Relaxed structures from a DFT study of gaseous TaBr4; name: tantalum tetrabromide

They can include metastable forms and fragments. An ion may have rearranged or come apart. Learned potentials proposed many of the starting structures.

The cation of TaBr4 (4 Br and 1 Ta atoms, charge +1, singlet), relaxed in ωB97X-D3(BJ):
5
pbc="F F F"
Ta 0 0.001 -0.001
Br 2.312 -0.09 0.367
Br -0.448 -0.413 -2.264
Br -0.804 2.123 0.581
Br -1.06 -1.621 1.317

The anion of TaBr4 (4 Br and 1 Ta atoms, charge -1, triplet), relaxed in ωB97X-D3(BJ):
5
pbc="F F F"
Ta 0.001 0 0
Br 1.519 -0.492 -1.933
Br 1.102 1.656 1.525
Br -0.466 -2.117 1.259
Br -2.156 0.953 -0.851
